Relaxed structures from a DFT study of an O vacancy near the interface of amorphous SiO2 on amorphous InGaZnO4 (model 2)

They can include metastable forms and reference structures, such as a clean host or a free molecule. Learned potentials proposed many of the starting structures, and made any amorphous part.

A periodic cell (Ga20In20O149Si35Zn20, charge +2), relaxed in HSE06:
244
Lattice="11 0 0 0 11 0 0 0 26.7144" pbc="T T T"
O 4.538 3.076 0.012
Zn 8.764 1.042 0.212
O 6.482 1.107 0.227
In 10.792 9.114 0.216
O 7.06 3.641 0.493
Zn 5.133 10.695 0.473
Zn 10.439 3.413 0.551
O 6.764 6.732 0.64
O 6.443 9.265 0.859
O 9.284 10.365 0.896
Zn 2.915 7.961 1.16
Zn 0.451 6.237 1.282
O 10.062 7.611 1.524
O 9.18 2.359 1.606
Ga 2.068 10.92 1.555
O 4.04 6.544 1.72
Zn 2.109 2.857 1.796
O 0.722 4.295 1.803
O 3.867 0.131 1.922
O 1.426 9.24 1.87
O 8.897 5.217 1.964
In 7.92 9.762 2.3
In 5.88 6.668 2.535
O 1.212 1.244 2.634
In 7.785 3.527 2.675
O 1.498 6.784 2.94
Ga 9.112 6.827 2.893
Zn 10.16 1.45 3.003
O 3.358 3.495 3.03
In 3.082 5.502 3.28
O 7.579 7.841 3.264
O 6.5 4.968 3.508
Ga 4.522 10.378 3.512
O 8.898 0.077 3.601
O 6.587 2.136 3.631
In 0.005 4.627 3.746
Ga 1.578 8.537 3.673
O 6.36 10.303 3.739
O 3.468 8.892 3.831
Zn 4.733 2.525 4.022
O 9.733 3.12 4.21
O 10.118 6.39 4.373
Zn 1.922 0.827 4.507
O 4.552 6.434 4.452
O 0.869 10.072 4.626
O 3.917 0.691 4.669
Ga 7.337 0.814 4.655
O 1.58 4.889 5.16
Zn 7.002 8.506 5.165
Ga 5.82 5.134 5.25
Zn 9.912 10.613 5.285
O 1.766 7.834 5.534
Ga 3.754 7.823 5.5
O 4.524 3.759 5.599
O 8.787 1.178 5.859
O 8.653 9.197 5.895
O 1.979 2.016 6.036
O 5.213 8.989 5.964
Ga 2.719 3.73 6.115
O 6.656 6.665 6.147
O 7.197 4.146 6.231
O 6.329 0.951 6.346
In 0.29 6.405 6.285
In 9.218 3.179 6.359
Ga 1.185 9.494 6.51
In 4.559 10.936 6.595
O 9.631 5.244 6.905
O 0.075 10.945 6.946
O 3.907 6.781 7.058
Ga 7.855 5.716 7.217
O 2.837 9.841 7.221
Zn 6.278 2.781 7.298
Ga 0.854 1.503 7.466
Zn 5.605 7.633 7.549
O 10.98 8.307 7.493
Zn 8.001 0.529 7.551
Ga 9.13 8.763 7.596
O 10.85 2.998 7.655
O 2.801 4.117 7.9
O 8.092 2.381 8.185
O 1.093 6.076 8.306
O 8.328 7.284 8.269
Ga 2.998 5.968 8.398
O 4.47 0.605 8.597
O 8.45 10.075 8.704
Zn 3.389 2.523 8.877
Zn 0.223 4.417 8.914
O 5.416 3.082 8.98
O 7.237 5.209 8.97
O 5.482 8.768 9.016
O 1.742 1.411 9.065
In 3.584 9.701 9.206
Ga 0.695 7.815 9.317
O 2.605 7.757 9.596
O 4.254 5.798 9.78
Ga 8.724 6.149 9.802
Ga 8.675 2.706 9.874
Ga 5.72 4.662 9.893
O 0.506 9.573 10.069
Zn 9.795 10.509 10.088
O 9.999 1.452 10.167
O 9.506 4.39 10.22
O 10.305 7.099 10.254
In 5.344 1.371 10.418
Ga 0.741 1.899 10.519
In 6.91 8.867 10.468
O 3.733 2.617 10.842
O 1.056 3.748 10.8
O 7.394 2.115 11.111
O 3.478 10.52 11.083
Ga 3.724 7.053 11.162
O 7.862 7.057 11.17
O 6.076 10.646 11.306
O 8.659 9.674 11.526
Ga 2.752 3.857 11.666
O 5.991 4.715 11.712
In 1.573 10.063 11.771
O 5.337 7.872 11.866
Zn 10.56 4.6 11.989
O 0.955 1.066 12.117
O 3.042 5.618 12.21
In 9.654 7.901 12.257
O 2.734 8.206 12.323
In 7.585 0.348 12.499
Zn 6.957 3.353 12.683
In 6.724 6.35 12.802
O 10.796 6.268 12.824
In 4.353 9.617 12.813
Zn 1.47 6.997 13.195
O 0.306 9.027 13.287
O 2.576 3.385 13.424
O 6.203 1.816 13.507
O 10.35 3.394 13.64
O 8.102 4.669 13.587
O 8.189 7.52 13.833
O 2.44 10.436 13.816
O 8.975 0.588 13.877
In 0.969 2.047 13.921
O 5.633 10.456 14.154
In 3.484 5.019 14.263
O 5.288 6.172 14.384
Si 1.133 9.798 14.493
Si 9.19 4.017 14.629
Si 5.628 0.957 14.767
O 0.174 0.011 15.014
O 2.187 6.437 15.041
O 4.17 1.491 15.226
Si 9.534 10.882 15.18
Si 8.185 8.019 15.377
O 9.044 9.371 15.38
O 8.336 2.926 15.464
O 4.035 8.176 15.576
O 1.677 2.423 15.743
Si 5.316 7.188 15.688
O 1.438 8.832 15.737
O 9.874 4.926 15.8
O 6.607 8.114 15.759
Si 2.536 7.694 16.018
O 6.604 1.078 16.059
Si 3.2 2.376 16.146
O 3.913 3.946 16.139
O 9.181 0.676 16.527
Si 7.994 1.762 16.525
O 8.802 7.099 16.527
O 5.134 6.171 16.927
Si 9.405 5.739 17.128
Si 4.694 4.699 17.415
O 2.571 7.393 17.58
O 3.231 1.946 17.684
O 5.956 3.836 17.83
O 7.966 2.312 18.036
O 8.293 4.943 17.987
O 10.568 6.123 18.18
O 0.819 0.772 18.384
Si 7.406 3.725 18.548
O 3.686 4.801 18.642
Si 2.088 1.742 18.799
Si 2.616 7.862 19.124
O 9.919 9.764 19.233
O 1.474 3.139 19.318
O 3.012 9.414 19.289
Si 10.923 0.028 19.524
Si 10.911 6.505 19.721
O 1.189 7.478 19.741
O 2.962 1.012 19.954
O 3.704 7.039 19.962
Si 3.852 5.452 20.123
O 7.312 3.719 20.154
O 10.033 1.127 20.335
Si 2.614 10.51 20.418
O 0.194 5.115 20.527
O 9.782 7.414 20.461
Si 9.388 8.978 20.59
O 1.024 10.436 20.564
Si 1.343 3.977 20.691
O 5.316 5.265 20.691
O 2.729 4.748 21.035
O 7.805 9.031 20.96
Si 6.514 4.451 21.358
Si 9.497 0.588 21.769
O 9.913 9.977 21.824
O 3.268 10.258 21.845
O 7.883 0.539 21.889
O 1.112 2.884 21.868
O 7.472 5.507 22.085
O 5.78 9.91 22.228
Si 7.368 10.012 22.197
O 5.848 3.406 22.389
Si 4.471 10.59 22.832
O 10.119 1.525 22.924
O 4.745 1.15 23.082
Si 0.519 2.271 23.221
O 9.643 4.957 23.393
Si 8.29 5.867 23.416
O 8.886 7.375 23.421
Si 5.179 2.603 23.588
O 7.93 9.713 23.707
O 1.36 1.207 24.155
O 3.795 3.25 24.215
O 4.077 9.927 24.242
O 0.496 3.491 24.286
O 0.918 6.047 24.347
Si 8.918 8.643 24.422
Si 10.78 4.906 24.5
O 7.445 5.549 24.729
O 3.195 7.412 24.722
O 6.242 2.581 24.817
O 10.357 9.118 24.94
Si 4.127 8.651 25.196
O 5.646 8.099 25.287
Si 2.113 6.408 25.361
Si 1.032 1.329 25.741
Si 3.321 3.495 25.73
O 8.197 8.182 25.835
O 2.785 5.007 25.901
O 10.182 4.955 26.044
O 10.539 1.793 26.134
O 2.123 2.488 26.38
Si 6.09 2.604 26.433
Si 6.728 8.093 26.468
In 8.129 5.348 26.605
O 1.478 7.186 26.648
O 1.356 10.973 26.573
O 3.769 9.243 26.66

A periodic cell (Ga20In20O149Si35Zn20, charge +1, net moment 1 μB), relaxed in HSE06:
244
Lattice="11 0 0 0 11 0 0 0 26.7144" pbc="T T T"
O 6.897 1.312 0.13
O 1.306 6.961 0.059
O 3.537 9.149 0.124
In 10.965 9.129 0.114
Zn 8.925 1.108 0.192
O 7.146 3.819 0.5
Zn 10.589 3.44 0.566
O 6.665 6.831 0.718
O 6.834 9.393 0.938
Zn 5.842 0.02 0.996
O 9.714 10.579 1.021
Ga 2.516 10.602 1.139
Zn 2.746 7.698 1.227
O 9.9 7.895 1.435
Zn 10.997 6.298 1.641
O 9.409 2.371 1.723
Zn 2.247 2.671 1.702
O 3.936 6.35 1.766
O 1.498 9.184 1.815
O 4.199 0.034 1.86
O 0.848 4.186 1.921
O 9.031 5.329 1.909
O 1.589 0.929 2.151
In 8.554 9.244 2.294
Zn 10.492 0.814 2.473
In 7.85 3.432 2.571
In 5.741 6.708 2.603
O 3.348 3.425 3.035
O 1.286 6.792 3.079
In 2.85 5.401 3.292
O 6.547 2.063 3.409
O 7.549 7.66 3.458
Ga 4.522 10.278 3.543
O 6.75 5.099 3.577
Ga 8.541 5.993 3.622
Ga 1.544 8.574 3.642
O 8.891 10.867 3.555
In 0.148 3.715 3.824
O 3.456 8.786 3.773
O 6.331 10.215 3.792
Zn 4.729 2.464 3.987
O 0.142 1.736 4.227
Zn 1.88 0.872 4.281
O 9.216 4.231 4.313
O 4.47 6.335 4.439
O 3.831 0.67 4.536
Ga 7.316 0.725 4.464
O 0.873 10.026 4.621
Zn 6.913 8.729 5.147
Zn 10.048 0.127 5.162
O 1.558 4.724 5.153
Ga 5.78 5.188 5.306
Ga 3.703 7.79 5.483
O 8.637 1.451 5.63
O 4.579 3.724 5.573
O 1.745 7.801 5.585
O 5.034 9.071 5.971
O 6.614 6.786 6.138
O 8.399 9.589 6.083
Ga 2.808 3.681 6.171
O 6.21 0.987 6.255
O 2.333 1.893 6.278
In 0.392 6.323 6.317
In 9.083 3.342 6.393
O 7.091 4.276 6.371
In 4.337 0.11 6.541
Ga 1.093 9.547 6.487
O 0.001 0.051 6.916
O 9.568 5.443 6.869
O 3.922 6.758 7.047
Zn 7.926 0.461 7.306
Zn 6.225 2.744 7.269
Ga 7.778 5.877 7.27
O 2.711 9.926 7.268
Ga 0.877 1.573 7.416
O 10.894 3.129 7.47
Zn 5.545 7.783 7.504
O 10.919 8.377 7.504
Ga 9.086 8.881 7.602
O 2.827 4.177 7.932
O 8.097 2.343 8.124
O 1.088 6.104 8.324
O 8.262 7.421 8.333
Ga 3.005 6.02 8.422
O 4.424 0.669 8.598
O 8.387 10.164 8.779
Zn 3.359 2.535 8.874
Zn 0.237 4.415 8.91
O 5.435 3.118 8.991
O 7.243 5.278 9.013
O 5.434 8.801 9.049
O 1.663 1.501 9.079
In 3.556 9.758 9.189
Ga 0.672 7.883 9.299
O 2.586 7.796 9.583
Ga 8.631 2.739 9.82
O 4.239 5.835 9.812
Ga 8.727 6.213 9.817
Ga 5.71 4.705 9.893
O 0.497 9.63 10.079
Zn 9.805 10.596 10.068
O 9.973 1.533 10.185
O 9.507 4.423 10.173
O 10.312 7.139 10.263
In 7.01 8.982 10.334
In 5.331 1.412 10.405
Ga 0.709 1.962 10.547
O 3.72 2.665 10.844
O 1.047 3.812 10.813
O 7.375 2.178 11.096
O 3.469 10.582 11.075
Ga 3.713 7.109 11.164
O 7.861 7.148 11.168
O 6.087 10.684 11.287
O 8.693 9.751 11.54
Ga 2.754 3.916 11.666
O 5.97 4.775 11.719
In 1.569 10.112 11.779
O 5.31 7.91 11.879
Zn 10.548 4.669 11.961
O 0.932 1.11 12.13
O 3.016 5.678 12.225
In 9.64 7.962 12.261
O 2.712 8.265 12.313
In 7.6 0.414 12.464
Zn 6.941 3.413 12.673
O 10.773 6.321 12.835
In 6.684 6.438 12.774
In 4.379 9.667 12.765
Zn 1.449 7.063 13.196
O 0.302 9.065 13.31
O 2.569 3.439 13.428
O 6.191 1.863 13.488
O 10.34 3.455 13.62
O 8.09 4.733 13.565
O 8.158 7.579 13.831
O 2.433 10.488 13.819
O 8.963 0.669 13.87
In 0.952 2.109 13.914
O 5.606 10.504 14.157
In 3.456 5.084 14.269
O 5.269 6.222 14.4
Si 1.13 9.853 14.502
Si 9.178 4.082 14.6
Si 5.613 1.009 14.748
O 0.159 0.064 15.011
O 2.167 6.504 15.067
O 4.159 1.554 15.219
Si 9.52 10.946 15.164
O 8.326 2.994 15.444
Si 8.161 8.084 15.368
O 9.003 9.444 15.362
O 4.021 8.23 15.615
O 1.649 2.471 15.741
Si 5.295 7.235 15.703
O 9.866 4.991 15.771
O 6.59 8.155 15.784
O 1.432 8.905 15.764
O 6.592 1.141 16.04
Si 2.519 7.758 16.049
Si 3.172 2.416 16.142
O 3.872 3.991 16.151
O 9.17 0.74 16.513
Si 7.984 1.825 16.497
O 8.813 7.178 16.51
O 5.098 6.218 16.945
Si 9.396 5.804 17.095
Si 4.662 4.741 17.417
O 2.542 7.468 17.618
O 3.181 1.942 17.67
O 5.935 3.882 17.807
O 8.267 5.016 17.938
O 7.961 2.379 18.007
O 10.554 6.173 18.158
O 0.757 0.778 18.408
Si 7.394 3.792 18.505
O 3.665 4.818 18.654
Si 2.033 1.757 18.784
Si 2.578 7.895 19.175
O 1.418 3.169 19.266
O 9.877 9.765 19.255
O 2.979 9.438 19.395
Si 10.863 0.042 19.557
Si 10.862 6.535 19.712
O 1.142 7.507 19.773
O 2.906 1.055 19.956
O 3.658 7.039 19.997
O 7.313 3.799 20.107
Si 3.801 5.45 20.146
O 9.927 1.119 20.346
O 9.711 7.419 20.445
O 0.127 5.13 20.493
Si 2.566 10.571 20.483
Si 9.312 8.98 20.601
O 0.972 10.493 20.615
Si 1.266 3.985 20.653
O 5.249 5.239 20.748
O 2.652 4.744 21.023
O 7.726 9.025 20.975
Si 6.485 4.424 21.344
Si 9.398 0.578 21.785
O 0.995 2.873 21.795
O 9.837 9.973 21.834
O 7.781 0.507 21.916
O 3.225 10.395 21.916
O 7.403 5.457 22.141
Si 7.276 9.975 22.237
O 5.869 3.252 22.265
O 5.689 9.817 22.332
O 10.028 1.526 22.926
Si 4.413 10.551 22.967
Si 0.45 2.263 23.173
O 4.85 1.061 23.306
O 9.631 4.973 23.385
Si 8.26 5.849 23.44
O 8.832 7.368 23.37
Si 5.278 2.577 23.58
O 7.872 9.69 23.733
O 1.347 1.196 24.025
O 3.918 3.288 24.166
O 0.466 3.47 24.239
O 3.881 9.863 24.319
O 0.934 5.994 24.373
Si 8.881 8.609 24.403
Si 10.763 4.881 24.5
O 6.408 2.718 24.744
O 7.455 5.563 24.781
O 3.168 7.343 24.934
O 10.309 9.111 24.892
Si 3.999 8.67 25.376
Si 2.059 6.301 25.488
O 5.577 8.321 25.48
Si 1.138 1.25 25.641
Si 3.429 3.439 25.689
O 8.164 8.079 25.799
O 2.8 4.899 25.928
O 10.158 4.896 26.029
O 10.702 1.79 26.149
O 2.295 2.349 26.246
O 1.479 10.81 26.291
Si 6.286 2.758 26.355
Si 6.747 8.193 26.555
O 4.691 3.035 26.66
In 8.202 5.589 26.66

A periodic cell (Ga20In20O149Si35Zn20, charge +1, net moment 1 μB), relaxed in HSE06:
244
Lattice="11 0 0 0 11 0 0 0 26.7144" pbc="T T T"
O 6.82 1.315 0.119
O 1.255 6.928 0.066
O 3.55 9.128 0.128
Zn 8.845 1.175 0.209
In 10.863 9.142 0.288
Zn 10.565 3.392 0.536
O 7.14 3.818 0.53
O 6.652 6.789 0.692
Zn 5.684 0.01 0.832
O 6.707 9.401 0.843
O 9.584 10.613 1.023
Ga 2.477 10.583 1.13
Zn 2.75 7.679 1.227
Zn 0.186 6.046 1.522
O 9.356 2.421 1.715
Zn 2.27 2.638 1.696
O 4.142 0.039 1.85
O 9.149 5.423 1.796
O 3.91 6.314 1.758
O 1.453 9.149 1.787
O 0.846 4.116 1.888
O 9.797 8.055 1.91
O 1.535 0.911 2.12
In 8.254 9.539 2.342
Zn 10.429 0.9 2.518
In 5.744 6.622 2.574
In 7.942 3.597 2.76
O 1.294 6.747 3.03
O 3.283 3.399 3.097
Ga 9.036 6.781 3.093
O 7.421 7.757 3.349
In 2.897 5.404 3.353
O 6.591 2.139 3.478
O 6.538 4.982 3.508
Ga 4.545 10.281 3.535
O 8.877 0.049 3.574
Ga 1.505 8.532 3.633
O 3.423 8.812 3.744
O 6.377 10.274 3.727
In 0.235 3.672 3.858
Zn 4.774 2.531 3.973
Zn 1.898 0.79 4.195
O 0.215 1.697 4.282
O 9.324 4.059 4.344
O 3.833 0.682 4.502
Ga 7.309 0.814 4.536
O 4.458 6.369 4.461
O 0.856 9.992 4.607
Zn 6.925 8.705 5.138
Zn 10.022 0.053 5.207
O 1.595 4.726 5.19
Ga 5.841 5.197 5.25
O 1.733 7.773 5.543
Ga 3.711 7.831 5.467
O 4.616 3.748 5.608
O 8.658 1.397 5.755
O 5.057 9.119 5.905
O 8.546 9.449 5.928
O 6.618 6.805 6.131
Ga 2.859 3.69 6.213
O 6.204 1.016 6.279
O 7.145 4.302 6.341
O 2.461 1.888 6.4
In 9.135 3.351 6.364
In 0.431 6.317 6.356
In 4.292 0.196 6.533
Ga 1.113 9.537 6.477
O 0.053 0.043 6.926
O 9.617 5.466 6.862
O 3.894 6.851 7.066
Zn 6.223 2.823 7.247
Ga 7.816 5.898 7.23
O 2.745 9.897 7.239
Zn 7.919 0.569 7.409
Ga 0.916 1.567 7.424
O 10.941 3.13 7.469
Zn 5.557 7.815 7.472
O 10.956 8.371 7.504
Ga 9.11 8.883 7.544
O 2.847 4.216 7.965
O 8.097 2.432 8.147
O 8.295 7.435 8.311
O 1.107 6.115 8.359
Ga 3.027 6.059 8.44
O 4.428 0.679 8.609
O 8.411 10.186 8.698
Zn 3.355 2.541 8.881
Zn 0.276 4.407 8.917
O 5.438 3.145 8.985
O 7.264 5.302 8.989
O 5.46 8.827 9.023
O 1.667 1.495 9.107
In 3.576 9.766 9.176
Ga 0.682 7.897 9.305
O 2.596 7.82 9.607
Ga 8.643 2.782 9.838
O 4.277 5.878 9.813
Ga 8.742 6.233 9.797
Ga 5.736 4.733 9.88
Zn 9.8 10.602 10.028
O 0.493 9.642 10.08
O 9.962 1.542 10.189
O 9.527 4.45 10.183
O 10.322 7.156 10.271
In 5.352 1.439 10.391
In 6.98 8.969 10.364
Ga 0.699 1.961 10.56
O 1.052 3.81 10.823
O 3.734 2.668 10.85
O 7.385 2.199 11.103
O 3.47 10.571 11.072
Ga 3.725 7.123 11.175
O 7.87 7.149 11.163
O 6.091 10.707 11.281
O 8.686 9.758 11.503
Ga 2.762 3.914 11.668
O 5.989 4.788 11.71
In 1.574 10.117 11.773
O 5.333 7.935 11.871
Zn 10.558 4.686 11.964
O 0.926 1.11 12.14
O 3.032 5.679 12.221
In 9.65 7.976 12.247
O 2.729 8.266 12.338
In 7.615 0.429 12.448
Zn 6.939 3.425 12.681
O 10.778 6.334 12.844
In 6.701 6.443 12.774
In 4.38 9.685 12.771
Zn 1.456 7.068 13.203
O 0.306 9.078 13.303
O 2.571 3.444 13.432
O 6.205 1.867 13.492
O 10.342 3.462 13.62
O 8.091 4.743 13.579
O 8.169 7.595 13.824
O 2.44 10.498 13.818
O 8.969 0.654 13.867
In 0.954 2.115 13.918
O 5.62 10.503 14.159
In 3.466 5.087 14.266
O 5.276 6.231 14.393
Si 1.138 9.86 14.498
Si 9.182 4.083 14.605
Si 5.625 1.008 14.748
O 0.168 0.066 15.016
O 2.179 6.503 15.071
O 4.167 1.55 15.212
Si 9.529 10.943 15.165
O 8.329 2.99 15.44
Si 8.173 8.083 15.367
O 9.02 9.441 15.376
O 4.033 8.232 15.623
O 1.656 2.468 15.745
Si 5.306 7.235 15.701
O 9.874 4.979 15.784
O 6.603 8.151 15.784
O 1.442 8.906 15.755
O 6.598 1.139 16.045
Si 2.528 7.76 16.049
Si 3.182 2.409 16.137
O 3.883 3.983 16.146
O 9.178 0.741 16.512
Si 7.99 1.823 16.496
O 8.824 7.171 16.505
O 5.112 6.21 16.937
Si 9.397 5.799 17.101
Si 4.668 4.737 17.411
O 2.545 7.472 17.618
O 3.194 1.925 17.663
O 5.933 3.873 17.821
O 8.259 5.018 17.939
O 7.97 2.378 18.006
O 10.549 6.166 18.173
O 0.776 0.75 18.426
Si 7.397 3.786 18.508
O 3.658 4.823 18.639
Si 2.052 1.738 18.783
Si 2.583 7.891 19.176
O 1.434 3.152 19.257
O 9.909 9.736 19.294
O 2.984 9.433 19.4
Si 10.888 0.022 19.584
Si 10.874 6.518 19.724
O 1.149 7.497 19.777
O 2.934 1.048 19.957
O 3.662 7.034 19.998
O 7.325 3.78 20.112
Si 3.807 5.444 20.133
O 9.936 1.095 20.36
O 0.147 5.11 20.496
O 9.733 7.395 20.484
Si 2.597 10.568 20.495
Si 1.287 3.964 20.645
Si 9.343 8.957 20.642
O 5.261 5.232 20.717
O 1.002 10.5 20.652
O 2.671 4.727 21.018
O 7.759 8.999 21.034
Si 6.496 4.434 21.334
Si 9.422 0.562 21.807
O 1.025 2.842 21.781
O 9.871 9.959 21.868
O 3.287 10.384 21.913
O 7.809 0.482 21.967
O 7.418 5.499 22.092
O 5.883 3.289 22.29
Si 7.321 9.949 22.3
O 5.736 9.796 22.417
O 10.051 1.523 22.934
Si 4.447 10.558 22.991
Si 0.48 2.247 23.165
O 4.879 1.075 23.304
O 9.61 4.916 23.355
Si 8.269 5.839 23.408
O 8.895 7.341 23.413
Si 5.28 2.6 23.594
O 7.939 9.662 23.79
O 1.362 1.178 24.027
O 3.897 3.281 24.164
O 0.503 3.469 24.213
O 0.885 6.008 24.345
O 3.893 9.89 24.348
Si 10.752 4.855 24.464
Si 8.919 8.562 24.47
O 7.424 5.554 24.723
O 6.383 2.762 24.775
O 3.093 7.369 24.923
O 10.337 9.016 25.036
O 5.546 8.231 25.428
Si 3.981 8.656 25.366
Si 2.006 6.304 25.463
Si 1.119 1.229 25.641
Si 3.394 3.445 25.683
O 8.164 8.028 25.845
O 2.749 4.905 25.896
O 10.15 4.86 25.991
O 10.672 1.766 26.12
O 2.274 2.341 26.246
O 1.448 10.792 26.295
Si 6.251 2.79 26.39
Si 6.703 8.144 26.527
In 8.164 5.518 26.596
O 4.65 3.075 26.676

A periodic cell (Ga20In20O149Si35Zn20), relaxed in HSE06:
244
Lattice="11 0 0 0 11 0 0 0 26.7144" pbc="T T T"
In 8.305 5.632 0.048
O 1.353 6.96 0.05
O 6.954 1.347 0.125
In 0.005 9.113 0.09
O 3.537 9.105 0.127
Zn 8.965 1.11 0.211
O 7.21 3.858 0.538
Zn 10.655 3.413 0.594
O 6.761 6.87 0.755
O 6.867 9.426 0.947
Zn 5.913 0.081 1.048
O 9.751 10.56 1.008
Ga 2.551 10.572 1.114
Zn 2.777 7.656 1.283
O 9.903 7.848 1.355
O 9.443 2.369 1.736
Zn 2.314 2.643 1.705
Zn 0.047 6.29 1.663
O 4.231 0.021 1.83
O 4.043 6.34 1.762
O 1.495 9.187 1.797
O 0.905 4.14 1.94
O 9.129 5.347 2.041
O 1.619 0.914 2.11
In 8.597 9.207 2.286
Zn 10.522 0.787 2.459
In 7.919 3.466 2.638
In 5.836 6.682 2.637
O 3.545 3.424 2.871
O 1.414 6.796 2.985
In 2.933 5.346 3.267
O 6.6 2.034 3.366
O 7.621 7.662 3.497
Ga 4.534 10.262 3.522
O 8.922 10.831 3.547
Ga 1.577 8.565 3.633
O 6.852 5.117 3.65
O 3.484 8.769 3.723
In 0.179 3.686 3.849
Ga 8.725 6.038 3.81
O 6.34 10.202 3.765
Zn 4.782 2.44 3.955
Zn 1.893 0.811 4.212
O 0.174 1.696 4.206
Ga 7.332 0.686 4.429
O 9.242 4.133 4.388
O 4.51 6.332 4.439
O 3.828 0.666 4.483
O 0.872 10.029 4.575
O 1.694 4.616 4.99
Zn 6.878 8.71 5.142
Zn 10.071 0.165 5.152
Ga 5.791 5.176 5.311
O 4.6 3.692 5.536
O 1.746 7.834 5.538
Ga 3.688 7.775 5.472
O 8.6 1.4 5.627
In 10.993 6.51 6.042
O 5.003 9.075 5.954
Ga 2.825 3.649 6.136
O 8.289 9.615 6.123
O 6.146 0.993 6.242
O 6.619 6.767 6.169
O 2.419 1.835 6.331
In 9.019 3.281 6.412
O 7.048 4.251 6.41
Ga 1.078 9.528 6.447
In 4.252 0.159 6.528
O 0.012 0.042 6.89
O 3.914 6.759 7.042
O 9.474 5.306 7.215
Zn 7.829 0.427 7.287
Zn 6.15 2.723 7.269
O 10.893 3.068 7.344
O 2.675 9.924 7.261
Ga 0.906 1.545 7.41
Ga 7.679 5.821 7.368
O 10.822 8.405 7.449
Zn 5.517 7.796 7.496
Ga 9 8.884 7.614
O 2.813 4.175 7.88
O 8.043 2.305 8.134
O 1.005 6.166 8.14
Ga 2.9 6.013 8.349
O 8.169 7.441 8.382
O 4.391 0.646 8.604
Zn 10.919 4.585 8.577
O 8.333 10.172 8.803
Zn 3.307 2.571 8.889
O 5.385 3.099 8.998
O 1.63 1.513 9.1
O 7.128 5.298 9.1
O 5.391 8.774 9.069
Ga 0.617 7.845 9.223
In 3.518 9.736 9.171
O 2.527 7.784 9.552
Ga 8.58 2.728 9.822
O 4.104 5.786 9.81
Ga 8.674 6.205 9.834
Ga 5.589 4.68 9.931
O 0.457 9.6 10.05
Zn 9.793 10.603 10.046
O 9.933 1.538 10.194
O 9.46 4.413 10.152
O 10.282 7.109 10.242
In 7.001 8.981 10.307
In 5.264 1.375 10.405
Ga 0.66 2.02 10.547
O 3.708 2.692 10.86
O 1.028 3.811 10.917
O 7.327 2.177 11.101
Ga 3.65 7.098 11.136
O 3.445 10.588 11.057
O 7.84 7.158 11.196
O 6.064 10.664 11.3
O 8.683 9.757 11.535
Ga 2.725 3.922 11.699
In 1.532 10.122 11.744
O 5.882 4.775 11.759
Zn 10.55 4.696 11.92
O 5.253 7.883 11.88
O 0.897 1.113 12.118
O 2.967 5.696 12.261
In 9.618 7.969 12.254
O 2.664 8.278 12.28
In 7.597 0.423 12.437
Zn 6.888 3.413 12.675
In 4.356 9.663 12.741
O 10.736 6.331 12.844
In 6.647 6.445 12.775
Zn 1.426 7.061 13.181
O 0.274 9.075 13.305
O 6.183 1.842 13.495
O 2.607 3.432 13.471
O 10.32 3.462 13.621
O 8.053 4.73 13.565
O 8.127 7.589 13.845
O 2.414 10.494 13.798
O 8.928 0.674 13.878
In 0.947 2.129 13.894
O 5.557 10.485 14.174
In 3.454 5.11 14.277
O 5.265 6.238 14.432
Si 1.112 9.865 14.484
Si 9.155 4.086 14.589
Si 5.598 0.991 14.752
O 0.142 0.073 15.004
O 2.156 6.524 15.08
O 4.156 1.561 15.229
Si 9.505 10.957 15.163
Si 8.147 8.095 15.378
O 8.987 9.457 15.378
O 8.302 3.01 15.454
O 4.013 8.248 15.636
O 1.633 2.461 15.742
Si 5.285 7.253 15.728
O 9.849 4.999 15.761
O 6.585 8.164 15.827
O 1.423 8.929 15.757
O 6.583 1.13 16.045
Si 3.16 2.427 16.132
Si 2.505 7.782 16.053
O 3.859 4.005 16.165
O 9.165 0.757 16.515
Si 7.968 1.832 16.497
O 8.817 7.193 16.518
O 5.075 6.235 16.972
Si 9.398 5.814 17.086
Si 4.654 4.75 17.427
O 2.529 7.503 17.628
O 3.186 1.96 17.665
O 5.937 3.903 17.812
O 8.276 5.026 17.942
O 7.945 2.387 18.013
O 10.565 6.178 18.148
O 0.779 0.78 18.411
Si 7.396 3.808 18.509
O 3.676 4.811 18.682
Si 2.049 1.766 18.784
Si 2.585 7.904 19.19
O 1.426 3.173 19.273
O 9.91 9.768 19.25
O 2.995 9.442 19.436
Si 10.887 0.049 19.561
Si 10.868 6.537 19.703
O 1.151 7.505 19.789
O 2.93 1.067 19.953
O 3.67 7.04 19.999
O 7.323 3.84 20.114
Si 3.808 5.452 20.168
O 9.943 1.127 20.339
O 9.714 7.423 20.431
O 0.123 5.131 20.486
Si 2.589 10.594 20.507
Si 9.327 8.986 20.589
O 0.993 10.519 20.633
Si 1.266 3.991 20.657
O 5.245 5.24 20.801
O 2.646 4.758 21.037
O 7.739 9.038 20.951
Si 6.495 4.423 21.374
Si 9.41 0.585 21.776
O 0.993 2.88 21.797
O 9.849 9.979 21.82
O 7.792 0.519 21.886
O 3.251 10.452 21.943
O 7.393 5.434 22.221
Si 7.291 9.987 22.218
O 5.899 3.212 22.257
O 5.704 9.823 22.313
O 10.036 1.526 22.923
Si 4.447 10.555 22.993
Si 0.457 2.264 23.178
O 4.922 1.044 23.377
O 9.652 4.995 23.42
O 8.822 7.385 23.366
Si 8.276 5.861 23.498
Si 5.338 2.575 23.607
O 7.9 9.718 23.707
O 1.366 1.197 24.01
O 3.972 3.29 24.165
O 0.47 3.464 24.246
O 3.918 9.835 24.324
O 0.969 5.981 24.377
Si 8.902 8.636 24.391
Si 10.79 4.882 24.529
O 6.477 2.77 24.753
O 7.531 5.6 24.875
O 3.212 7.319 24.91
O 10.345 9.115 24.858
Si 4.027 8.642 25.389
Si 2.101 6.292 25.488
O 5.604 8.301 25.506
Si 1.185 1.243 25.633
Si 3.483 3.436 25.693
O 8.19 8.152 25.791
O 2.836 4.888 25.927
O 10.212 4.892 26.068
O 10.755 1.782 26.157
O 2.356 2.331 26.222
O 1.526 10.795 26.256
Si 6.357 2.807 26.372
Si 6.788 8.222 26.572
O 4.755 3.055 26.653
